Relaxed surfaces of InBF4 (Pnma)

Miller indices refer to the conventional cell with roughly a = 9.1 Å, b = 5.7 Å, c = 7.2 Å. A slab's termination, or an adsorbate's site, needn't be the most stable one. Unless it was free, the lattice is the bulk crystal's, which may come from another functional.

A (210) slab (12 B, 48 F and 12 In atoms), relaxed in r2SCAN+rVV10 with the first 24 atoms held:
72
Lattice="7.1331 0 0 0 14.2472 0 0 0 23.9134" pbc="T T F"
F 4.196 4.202 10.653
F 6.503 11.325 10.653
F 5.731 5.886 10.918
F 4.968 13.01 10.918
F 3.094 1.304 11.474
F 0.472 8.427 11.474
In 5.898 1.38 11.568
F 1.402 2.842 11.558
B 4.906 4.952 11.581
In 4.802 8.504 11.568
F 2.165 9.965 11.558
B 5.793 12.076 11.581
B 2.227 1.998 12.333
In 1.235 5.57 12.345
B 1.34 9.121 12.333
In 2.331 12.693 12.345
F 5.731 4.108 12.355
F 4.039 5.646 12.44
F 4.968 11.232 12.355
F 6.661 12.77 12.44
F 1.402 1.063 12.995
F 2.165 8.187 12.995
F 2.937 2.748 13.261
F 0.63 9.872 13.261
F 6.539 1.479 7.467
F 4.161 8.603 7.467
F 4.96 3.157 7.565
F 5.74 10.281 7.565
F 2.176 0.028 8.117
F 1.391 7.151 8.117
F 3.142 5.659 8.159
In 5.724 5.769 8.168
F 0.425 12.782 8.159
In 4.976 12.892 8.168
B 5.738 2.244 8.28
B 4.961 9.367 8.28
In 2.216 2.654 8.867
B 2.172 6.323 8.925
In 1.351 9.778 8.867
B 1.395 13.447 8.925
F 4.86 1.392 9.017
F 5.84 8.515 9.017
F 6.533 2.963 9.21
F 4.167 10.086 9.21
F 1.332 5.349 9.514
F 2.235 12.473 9.514
F 2.79 7.081 9.929
F 0.777 14.205 9.929
F 6.356 6.992 13.985
F 4.343 14.116 13.985
F 5.801 1.6 14.399
F 4.898 8.724 14.399
F 0.6 3.987 14.703
F 2.966 11.111 14.703
F 2.273 5.558 14.897
F 1.293 12.682 14.897
B 4.961 0.627 14.988
In 4.917 4.296 15.046
B 5.738 7.75 14.988
In 5.782 11.419 15.046
B 1.395 4.706 15.633
B 2.172 11.83 15.633
In 1.409 1.181 15.746
In 2.157 8.305 15.746
F 3.991 1.291 15.755
F 4.958 6.922 15.796
F 6.709 8.415 15.755
F 5.742 14.046 15.796
F 2.173 3.793 16.349
F 1.393 10.916 16.349
F 0.594 5.47 16.446
F 2.972 12.594 16.446

A (001) slab (8 B, 32 F and 8 In atoms), relaxed in r2SCAN+rVV10:
48
Lattice="5.5403 0 0 0 8.9556 0 0 0 27.6617" pbc="T T F"
F 1.385 7.453 7.186
F 1.385 0.69 7.892
In 4.155 6.161 7.897
F 0.233 3.913 8.226
F 2.537 3.913 8.226
B 1.385 8.315 8.266
In 4.155 1.717 8.935
B 1.385 4.021 9.026
F 0.235 8.054 9.07
F 2.535 8.054 9.07
F 1.385 5.264 9.663
F 1.385 2.978 9.967
F 4.155 5.989 10.502
F 4.155 3.709 10.833
F 3.013 0.847 11.468
F 5.298 0.847 11.468
B 4.155 4.954 11.455
In 1.385 7.336 11.543
B 4.155 0.728 12.29
F 3.012 5.082 12.266
F 5.298 5.082 12.266
In 1.385 2.832 12.664
F 4.155 8.452 12.931
F 4.155 1.778 13.219
F 1.385 7.177 14.443
F 1.385 0.504 14.73
In 4.155 6.124 14.998
F 0.242 3.873 15.395
F 2.528 3.873 15.395
B 1.385 8.228 15.371
In 4.155 1.619 16.118
B 1.385 4.001 16.206
F 0.243 8.108 16.194
F 2.528 8.108 16.194
F 1.385 5.247 16.828
F 1.385 2.966 17.16
F 4.155 5.978 17.695
F 4.155 3.692 17.999
F 3.005 0.902 18.592
F 5.305 0.902 18.592
B 4.155 4.935 18.636
In 1.385 7.239 18.726
B 4.155 0.641 19.395
F 3.003 5.042 19.435
F 5.307 5.042 19.435
In 1.385 2.795 19.765
F 4.155 8.266 19.77
F 4.155 1.503 20.476

A (102) slab (16 B, 64 F and 16 In atoms), relaxed in r2SCAN+rVV10:
96
Lattice="5.5403 0 0 0 19.2793 0 0 0 28.8265" pbc="T T F"
F 3 12.159 7.435
F 5.31 12.159 7.435
F 4.155 8.381 7.652
In 1.385 14.381 7.725
In 1.385 9.78 7.933
B 4.155 12.319 8.224
F 4.155 13.637 8.732
B 4.155 7.975 8.977
F 4.155 6.601 9.113
F 4.155 11.383 9.248
F 3.005 8.515 9.624
F 5.305 8.515 9.624
F 0.248 16.01 9.664
F 2.522 16.01 9.664
F 1.385 13.108 9.841
F 1.385 10.845 10.273
In 1.385 5.863 10.383
B 1.385 16.367 10.419
F 3.005 3.709 10.451
F 5.305 3.709 10.451
F 1.385 17.712 10.72
F 4.155 19.071 10.715
In 1.385 1.216 10.87
B 1.385 12.122 10.854
B 4.155 3.834 11.247
In 4.155 14.669 11.392
F 0.244 12.276 11.646
F 2.526 12.276 11.646
F 1.385 15.609 11.614
F 4.155 5.112 11.847
In 4.155 9.996 11.817
B 4.155 18.746 12.052
F 4.155 2.836 12.222
F 4.155 17.367 12.277
F 0.242 7.657 12.524
F 2.528 7.657 12.524
F 3.008 0.03 12.679
F 5.303 0.03 12.679
F 1.385 4.742 12.801
B 1.385 8.072 13.241
F 1.385 2.48 13.275
F 1.385 9.454 13.384
B 1.385 3.772 13.802
In 1.385 17.198 14.04
F 3.01 14.934 14.216
F 5.3 14.934 14.216
In 4.155 6.215 14.255
F 4.155 11.437 14.331
F 1.385 7.44 14.495
F 0.24 3.942 14.611
F 2.53 3.942 14.611
In 1.385 12.662 14.572
In 4.155 1.679 14.786
B 4.155 15.105 15.025
F 4.155 9.422 15.443
B 4.155 10.804 15.585
F 4.155 16.396 15.552
F 4.155 14.135 16.025
F 0.237 18.847 16.147
F 2.533 18.847 16.147
F 3.012 11.219 16.303
F 5.299 11.219 16.303
F 1.385 1.51 16.55
F 1.385 16.04 16.604
B 1.385 0.131 16.775
In 1.385 8.881 17.009
F 1.385 13.764 16.98
F 4.155 3.268 17.212
F 3.014 6.601 17.181
F 5.296 6.601 17.181
In 1.385 4.208 17.435
B 1.385 15.043 17.579
B 4.155 6.754 17.972
In 4.155 17.66 17.957
F 4.155 1.164 18.106
F 1.385 19.085 18.112
B 4.155 2.509 18.408
In 4.155 13.013 18.444
F 0.235 15.167 18.375
F 2.535 15.167 18.375
F 4.155 8.032 18.553
F 4.155 5.769 18.985
F 3.018 2.867 19.162
F 5.292 2.867 19.162
F 0.235 10.361 19.203
F 2.535 10.361 19.203
F 1.385 7.494 19.579
F 1.385 12.276 19.714
B 1.385 10.902 19.849
F 1.385 5.24 20.094
B 1.385 6.558 20.603
In 4.155 9.097 20.894
In 4.155 4.496 21.102
F 1.385 10.495 21.174
F 0.23 6.718 21.392
F 2.54 6.718 21.392

A (110) slab (12 B, 48 F and 12 In atoms), relaxed in r2SCAN+rVV10:
72
Lattice="7.1331 0 0 0 10.5308 0 0 0 29.6741" pbc="T T F"
F 5.745 0.637 7.518
F 4.331 9.403 7.946
B 5.019 10.485 8.469
In 1.148 0.705 8.789
F 1.44 8.596 8.942
In 5.743 7.222 9.118
F 4.154 0.806 9.17
F 5.128 4.379 9.433
F 3.175 7.163 9.436
F 5.968 9.957 9.44
F 6.615 2.69 9.941
B 2.215 8.043 9.966
B 5.83 3.727 10.439
F 2.831 9.053 10.701
In 2.342 4.54 10.827
F 1.365 7.291 10.817
F 6.646 4.656 11.12
F 2.235 1.757 11.318
F 4.896 3.195 11.374
F 0.55 0.229 11.48
F 5.541 7.963 11.628
In 4.795 0.391 11.789
F 4.121 6.237 12.138
B 1.349 1.126 12.215
B 4.826 7.318 12.663
F 0.563 2.065 12.865
F 2.112 0.395 13.149
F 1.434 5.435 13.219
F 3.958 8.239 13.265
In 1.197 8.268 13.372
F 3.029 3.856 13.631
F 5.746 6.868 13.629
In 5.823 4.057 13.901
B 2.208 4.821 14.236
F 4.898 1.41 14.54
F 6.528 10.346 14.775
F 2.961 5.779 14.899
F 1.332 4.185 15.134
B 5.775 0.774 15.438
In 2.256 1.538 15.773
F 6.595 1.739 16.044
F 2.179 9.257 16.045
In 4.764 7.857 16.302
F 0.391 7.887 16.409
F 5 0.159 16.455
F 5.678 5.2 16.526
F 4.13 3.53 16.809
B 1.259 8.807 17.011
B 4.916 4.468 17.459
F 0.555 9.889 17.537
In 1.229 5.203 17.885
F 1.975 8.162 18.046
F 4.116 5.366 18.194
F 1.33 2.399 18.3
F 5.802 3.837 18.356
F 3.079 0.938 18.554
In 5.908 1.054 18.848
F 4.932 8.835 18.857
F 6.397 7.072 18.974
B 2.263 1.867 19.235
F 3.049 2.905 19.733
B 5.781 8.083 19.708
F 1.561 1.215 20.241
F 2.402 6.168 20.234
F 6.741 8.962 20.239
F 0.588 4.789 20.504
In 2.176 8.903 20.556
F 5.006 7.529 20.732
In 4.714 4.89 20.885
B 1.453 5.64 21.205
F 0.764 6.722 21.728
F 2.179 4.957 22.156

A (403) slab (28 B, 112 F and 28 In atoms), relaxed in r2SCAN+rVV10 with the first 86 atoms held:
168
Lattice="5.5403 0 0 0 39.1907 0 0 0 28.346" pbc="T T F"
B 1.385 36.187 11.48
F 0.242 16.588 11.575
F 2.528 16.588 11.575
F 4.155 20.186 11.6
F 1.385 18.573 11.706
F 4.155 23.475 11.702
F 1.385 34.799 11.689
F 4.155 13.832 11.767
F 1.385 25.156 11.754
F 4.155 30.058 11.75
F 1.385 28.445 11.856
F 3.012 32.043 11.881
F 5.298 32.043 11.881
B 4.155 12.443 11.976
In 1.385 2.711 12.06
B 1.385 17.237 12.088
In 4.155 27.123 12.148
F 0.242 36.738 12.098
F 2.528 36.738 12.098
In 1.385 10.176 12.938
F 3.012 0.56 12.988
F 5.298 0.56 12.988
B 4.155 20.061 12.999
In 4.155 34.587 13.026
B 1.385 24.855 13.11
F 0.242 5.255 13.205
F 2.528 5.255 13.205
F 4.155 8.853 13.23
F 1.385 7.24 13.336
F 4.155 12.142 13.332
F 1.385 23.466 13.319
F 4.155 2.5 13.397
F 1.385 13.823 13.384
F 4.155 18.725 13.38
F 1.385 17.112 13.486
F 3.012 20.711 13.511
F 5.298 20.711 13.511
B 4.155 1.111 13.606
B 1.385 5.905 13.718
F 0.242 25.406 13.728
F 2.528 25.406 13.728
In 1.385 30.569 13.69
In 4.155 15.79 13.778
B 4.155 8.728 14.629
F 3.012 28.418 14.618
F 5.298 28.418 14.618
In 1.385 38.034 14.568
B 1.385 13.522 14.74
In 4.155 23.255 14.656
F 0.242 33.113 14.835
F 2.528 33.113 14.835
F 1.385 12.134 14.949
F 4.155 36.711 14.86
F 4.155 0.81 14.962
F 1.385 2.491 15.014
F 4.155 7.393 15.01
F 4.155 30.358 15.027
F 1.385 35.098 14.966
F 1.385 5.78 15.116
F 3.012 9.378 15.141
F 5.298 9.378 15.141
B 4.155 28.969 15.236
In 1.385 19.237 15.32
B 1.385 33.763 15.347
In 4.155 4.458 15.408
F 0.242 14.073 15.358
F 2.528 14.073 15.358
F 3.012 17.085 16.248
F 5.298 17.085 16.248
In 1.385 26.701 16.198
In 4.155 11.922 16.286
B 4.155 36.586 16.259
B 1.385 2.19 16.37
F 0.242 21.781 16.465
F 2.528 21.781 16.465
F 4.155 25.379 16.49
F 1.385 0.801 16.579
F 1.385 23.766 16.596
F 4.155 28.668 16.592
F 1.385 30.349 16.644
F 4.155 35.251 16.64
F 4.155 19.025 16.657
F 1.385 33.638 16.746
F 3.012 37.236 16.771
F 5.298 37.236 16.771
B 4.155 17.636 16.866
In 1.385 36.758 7.575
In 1.385 4.817 8.248
F 3.001 34.622 8.175
F 5.309 34.622 8.175
F 4.155 3.363 8.303
F 0.249 0.091 8.422
F 2.522 0.091 8.422
F 1.385 8.181 8.517
F 4.155 36.546 8.572
F 1.385 2.079 8.71
B 4.155 35.137 8.782
B 1.385 0.714 8.963
In 1.385 25.412 9.134
B 4.155 3.439 9.676
F 3.002 23.261 9.737
F 5.309 23.261 9.737
In 1.385 32.567 9.727
B 1.385 8.052 9.876
F 0.249 27.827 9.97
F 2.521 27.827 9.97
F 1.385 29.836 10.038
F 4.155 31.524 9.971
F 3.005 4.173 10.101
F 5.306 4.173 10.101
F 4.155 34.851 10.14
F 1.385 36.496 10.108
F 1.385 6.646 10.203
F 4.155 25.183 10.153
F 4.155 2.202 10.306
B 4.155 23.77 10.347
F 1.385 0.499 10.367
B 1.385 28.513 10.448
F 0.247 8.629 10.468
F 2.523 8.629 10.468
In 4.155 38.567 10.527
In 1.385 14.136 10.745
In 1.385 21.239 11.328
In 4.155 6.84 11.436
F 2.999 11.928 11.372
F 5.312 11.928 11.372
B 4.155 31.381 11.353
In 1.385 7.793 16.91
F 0.228 2.705 16.974
F 2.542 2.705 16.974
B 1.385 22.443 16.993
In 4.155 32.585 17.018
In 4.155 0.497 17.602
In 1.385 15.257 17.819
F 3.017 6.004 17.878
F 5.294 6.004 17.878
B 4.155 25.311 17.898
F 1.385 12.431 18.04
F 4.155 14.134 17.979
B 1.385 30.054 17.999
F 4.155 7.987 18.143
F 0.235 10.461 18.246
F 2.535 10.461 18.246
F 4.155 17.328 18.238
F 1.385 18.972 18.206
F 1.385 28.64 18.193
F 4.155 23.988 18.308
F 1.385 22.3 18.375
F 3.019 25.996 18.376
F 5.291 25.996 18.376
B 4.155 6.581 18.47
In 4.155 21.257 18.619
F 0.231 30.563 18.609
F 2.539 30.563 18.609
B 1.385 11.194 18.67
In 4.155 28.412 19.212
B 4.155 13.919 19.383
F 4.155 12.554 19.636
B 1.385 18.687 19.564
F 4.155 6.452 19.829
F 1.385 17.278 19.774
F 3.019 14.542 19.924
F 5.292 14.542 19.924
F 1.385 11.27 20.043
In 4.155 9.816 20.098
F 0.231 19.202 20.171
F 2.539 19.202 20.171
In 4.155 17.066 20.771

A (010) slab (8 B, 32 F and 8 In atoms), relaxed in r2SCAN+rVV10:
48
Lattice="7.1331 0 0 0 8.9556 0 0 0 24.937" pbc="T T F"
F 5.592 0.791 7.261
F 5.107 5.269 7.261
In 0.919 1.811 8.29
In 2.647 6.289 8.29
B 4.933 0.652 8.462
B 5.766 5.129 8.462
F 3.915 1.586 8.616
F 6.262 3.825 8.631
F 6.784 6.064 8.616
F 4.438 8.303 8.631
F 5.902 0.875 9.516
F 4.798 5.353 9.516
F 2.126 4.085 9.836
F 1.44 8.563 9.836
F 0.62 2.682 10.826
F 2.946 7.16 10.826
B 1.344 3.888 10.995
B 2.223 8.366 10.995
In 4.827 2.892 11.088
In 5.873 7.37 11.088
F 3.08 0.477 11.194
F 0.487 4.954 11.194
F 2.203 3.737 12.1
F 1.364 8.215 12.1
F 5.769 0.741 12.837
F 4.93 5.219 12.837
F 6.647 4.001 13.743
F 4.053 8.479 13.743
In 1.261 1.586 13.849
In 2.306 6.064 13.849
B 4.91 0.59 13.942
B 5.789 5.067 13.942
F 4.187 1.796 14.111
F 6.513 6.274 14.111
F 5.693 0.393 15.101
F 5.007 4.871 15.101
F 2.335 3.602 15.421
F 1.231 8.08 15.421
F 2.695 0.653 16.306
F 0.349 2.892 16.321
F 0.871 5.13 16.306
F 3.218 7.37 16.321
B 1.367 3.826 16.475
B 2.2 8.304 16.475
In 4.486 2.667 16.647
In 6.214 7.145 16.647
F 2.026 3.687 17.676
F 1.541 8.165 17.676

A (100) slab (8 B, 32 F and 8 In atoms), relaxed in r2SCAN+rVV10:
48
Lattice="5.5403 0 0 0 7.1331 0 0 0 31.254" pbc="T T F"
F 4.155 0.365 7.433
In 4.155 4.916 7.439
F 3.02 2.214 8.203
F 5.29 2.214 8.203
B 4.155 1.401 8.372
F 1.385 6.739 8.465
F 0.235 4.998 9.411
F 2.535 4.998 9.411
B 1.385 5.836 9.497
F 4.155 0.854 9.668
In 1.385 2.206 10.368
F 1.385 6.468 10.743
F 4.155 3.093 11.687
In 4.155 5.886 11.875
F 3.015 1.361 12.667
F 5.296 1.361 12.667
B 4.155 2.193 12.757
F 1.385 4.113 12.892
F 4.155 2.865 13.974
B 1.385 4.878 14.044
F 0.241 5.712 14.078
F 2.529 5.712 14.078
In 1.385 1.268 14.94
F 1.385 4.067 15.19
F 4.155 0.501 16.064
In 4.155 4.834 16.314
B 4.155 1.311 17.21
F 3.012 2.145 17.176
F 5.299 2.145 17.176
F 1.385 6.432 17.28
F 4.155 0.546 18.362
B 1.385 5.759 18.497
F 0.244 4.927 18.587
F 2.526 4.927 18.587
In 1.385 2.319 19.379
F 1.385 6.659 19.567
F 4.155 2.901 20.511
In 4.155 5.772 20.886
F 1.385 4.421 21.586
F 3.005 1.431 21.843
F 5.305 1.431 21.843
B 4.155 2.269 21.757
F 4.155 3.172 22.789
B 1.385 4.967 22.882
F 0.25 5.78 23.051
F 2.52 5.78 23.051
In 1.385 1.35 23.815
F 1.385 3.931 23.821

A (201) slab (12 B, 48 F and 12 In atoms), relaxed in r2SCAN+rVV10 with the first 28 atoms held:
72
Lattice="5.5403 0 0 0 16.8441 0 0 0 25.9922" pbc="T T F"
F 1.385 5.13 10.962
In 4.155 7.136 10.968
In 1.385 1.465 11.231
F 4.155 3.471 11.237
F 4.155 0.224 11.773
In 1.385 10.816 11.814
F 1.385 15.506 12.189
B 1.385 5.097 12.351
F 0.242 13.533 12.445
F 2.528 13.533 12.445
F 1.385 3.775 12.825
B 1.385 14.27 12.822
F 0.242 5.757 12.851
F 2.528 5.757 12.851
F 3.012 8.885 13.142
F 5.298 8.885 13.142
B 4.155 0.372 13.17
F 4.155 10.867 13.167
F 3.012 1.109 13.547
F 5.298 1.109 13.547
B 4.155 9.545 13.641
F 4.155 15.98 13.803
In 4.155 3.827 14.178
F 1.385 14.418 14.219
F 1.385 11.171 14.755
In 4.155 13.177 14.761
In 1.385 7.506 15.024
F 4.155 9.512 15.03
F 1.385 15.515 7.296
In 1.385 12.106 7.675
F 4.155 10.703 8.002
In 1.385 4.933 8.332
F 1.385 9.513 8.649
B 1.385 15.631 8.655
F 0.25 7.505 8.757
F 2.52 7.505 8.757
F 0.247 16.31 9.133
F 2.523 16.31 9.133
B 1.385 8.227 9.171
F 1.385 14.311 9.233
F 3 2.921 9.338
F 5.311 2.921 9.338
B 4.155 11.036 9.337
F 4.155 4.881 9.403
F 3.005 11.841 9.612
F 5.305 11.841 9.612
B 4.155 3.527 9.847
F 4.155 9.944 10.188
In 4.155 14.732 10.403
F 1.385 8.29 10.585
F 4.155 6.352 15.407
In 1.385 16.755 15.589
F 1.385 4.698 15.804
B 1.385 11.116 16.145
F 0.235 2.801 16.381
F 2.535 2.801 16.381
F 1.385 9.762 16.589
B 1.385 3.606 16.655
F 0.23 11.721 16.654
F 2.54 11.721 16.654
F 4.155 0.332 16.759
B 4.155 6.415 16.821
F 3.017 15.177 16.859
F 5.293 15.177 16.859
F 3.02 7.137 17.236
F 5.29 7.137 17.236
F 4.155 5.13 17.343
B 4.155 15.855 17.337
In 4.155 9.709 17.661
F 1.385 3.94 17.99
In 4.155 2.536 18.317
F 4.155 15.972 18.696

A (011) slab (12 B, 48 F and 12 In atoms), relaxed in r2SCAN+rVV10 with the first 24 atoms held:
72
Lattice="8.9556 0 0 0 9.0319 0 0 0 26.794" pbc="T T F"
In 6.097 2.407 11.546
In 7.337 6.923 11.546
F 8.247 4.139 12.26
F 5.186 8.655 12.26
F 1.74 1.058 12.593
F 2.737 5.574 12.593
F 8.398 0.934 12.689
F 3.77 3.536 12.728
F 5.035 5.45 12.689
F 0.708 8.052 12.728
B 0.636 0.373 13.125
B 3.842 4.889 13.125
B 8.32 4.189 13.669
B 5.114 8.705 13.669
F 5.186 1.026 14.066
F 0.557 3.628 14.105
F 8.247 5.542 14.066
F 3.92 8.144 14.105
F 7.215 3.504 14.201
F 6.218 8.02 14.201
F 0.708 0.423 14.534
F 3.77 4.939 14.534
In 2.859 2.155 15.248
In 1.619 6.671 15.248
In 7.307 3.484 7.417
In 6.126 8 7.417
F 8.361 0.606 7.803
F 5.073 5.122 7.803
F 2.977 2.151 8.227
F 1.5 6.666 8.227
F 4.062 0.129 8.432
F 0.416 4.645 8.432
F 5.265 2.072 8.504
F 8.169 6.588 8.504
B 4.017 1.49 8.819
B 0.46 6.006 8.819
B 8.28 0.742 9.184
B 5.153 5.258 9.184
F 8.118 2.131 9.482
F 5.315 6.647 9.482
F 7.106 0.066 9.625
F 6.327 4.582 9.625
F 0.433 0.257 9.842
F 4.045 4.773 9.842
F 3.853 1.522 10.235
F 0.624 6.038 10.235
In 1.694 3.22 10.771
In 2.784 7.736 10.771
In 7.261 1.342 16.023
In 6.172 5.858 16.023
F 5.102 3.04 16.559
F 8.331 7.556 16.559
F 8.523 4.305 16.952
F 4.911 8.821 16.952
F 1.849 4.496 17.169
F 2.629 9.012 17.169
F 0.837 2.431 17.312
F 3.64 6.947 17.312
B 0.675 3.82 17.61
B 3.802 8.336 17.61
B 4.938 3.072 17.975
B 8.495 7.588 17.975
F 3.691 2.49 18.29
F 0.787 7.006 18.29
F 4.894 4.433 18.362
F 8.54 8.949 18.362
F 5.978 2.412 18.567
F 7.455 6.928 18.567
F 0.595 3.956 18.991
F 3.883 8.472 18.991
In 1.648 1.078 19.377
In 2.83 5.594 19.377

A (012) slab (16 B, 64 F and 16 In atoms), relaxed in r2SCAN+rVV10 with the first 36 atoms held:
96
Lattice="8.9556 0 0 0 13.178 0 0 0 27.0409" pbc="T T F"
B 8.32 6.947 11.644
F 8.247 8.355 11.569
In 7.337 0.301 11.732
F 1.74 3.637 11.668
F 5.186 2.173 11.831
F 8.398 3.552 11.801
F 0.557 6.563 12.241
F 3.77 7.942 12.211
In 1.619 9.813 12.31
B 0.636 3.167 12.398
F 7.215 6.477 12.374
F 0.708 1.76 12.473
B 5.114 2.687 13.143
F 5.186 4.095 13.069
In 6.097 9.22 13.232
F 2.737 12.555 13.168
F 8.247 11.091 13.331
F 5.035 12.47 13.3
F 3.92 2.303 13.741
F 0.708 3.682 13.71
In 2.859 5.553 13.809
F 6.218 2.218 13.873
B 3.842 12.086 13.897
F 3.77 10.678 13.972
B 8.32 11.606 14.643
F 8.247 13.013 14.568
In 7.337 4.96 14.731
F 1.74 8.296 14.667
F 5.186 6.831 14.83
F 8.398 8.21 14.8
F 0.557 11.221 15.24
F 3.77 12.6 15.21
In 1.619 1.294 15.309
B 0.636 7.826 15.397
F 7.215 11.136 15.373
F 0.708 6.418 15.472
F 2.932 3.332 7.349
In 6.219 0.247 7.459
F 8.409 1.722 7.456
F 5.199 3.199 7.748
B 3.924 2.8 8.138
F 3.876 1.392 8.162
B 8.395 2.277 8.723
F 8.326 3.677 8.664
F 1.484 12.107 8.712
F 5.105 10.54 8.788
F 8.146 12.142 8.941
In 7.211 8.866 8.952
F 7.197 1.808 9.377
In 1.672 5.005 9.357
B 0.416 11.669 9.448
F 0.545 1.9 9.475
F 3.704 3.258 9.489
F 0.36 10.259 9.501
F 5.358 12.532 9.881
B 5.17 11.134 10.045
F 2.907 7.934 10.093
In 6.098 4.428 10.273
F 8.254 6.443 10.331
F 5.185 7.759 10.419
In 2.781 0.681 10.688
F 6.325 10.607 10.706
F 4.047 10.9 10.809
F 0.555 12.135 10.793
B 3.904 7.432 10.896
F 3.793 6.017 10.97
B 5.052 7.341 16.145
F 5.163 8.756 16.071
F 8.4 2.638 16.248
F 4.909 3.873 16.232
F 2.63 4.166 16.335
In 6.175 0.914 16.353
F 3.771 7.014 16.622
F 0.701 8.33 16.71
In 2.858 10.345 16.768
F 6.049 6.839 16.948
B 3.786 3.639 16.996
F 3.597 2.241 17.16
F 8.595 4.514 17.54
B 8.539 3.104 17.592
F 5.252 11.515 17.552
F 8.411 12.873 17.565
In 7.283 9.768 17.683
F 1.759 12.965 17.664
F 0.809 2.631 18.1
In 1.745 5.907 18.089
F 7.472 2.666 18.329
F 3.851 4.233 18.252
B 0.561 12.496 18.318
F 0.63 11.096 18.377
F 5.079 0.203 18.879
B 5.032 11.973 18.903
F 3.757 11.574 19.293
In 2.736 1.348 19.582
F 0.546 13.051 19.585
F 6.023 11.441 19.691
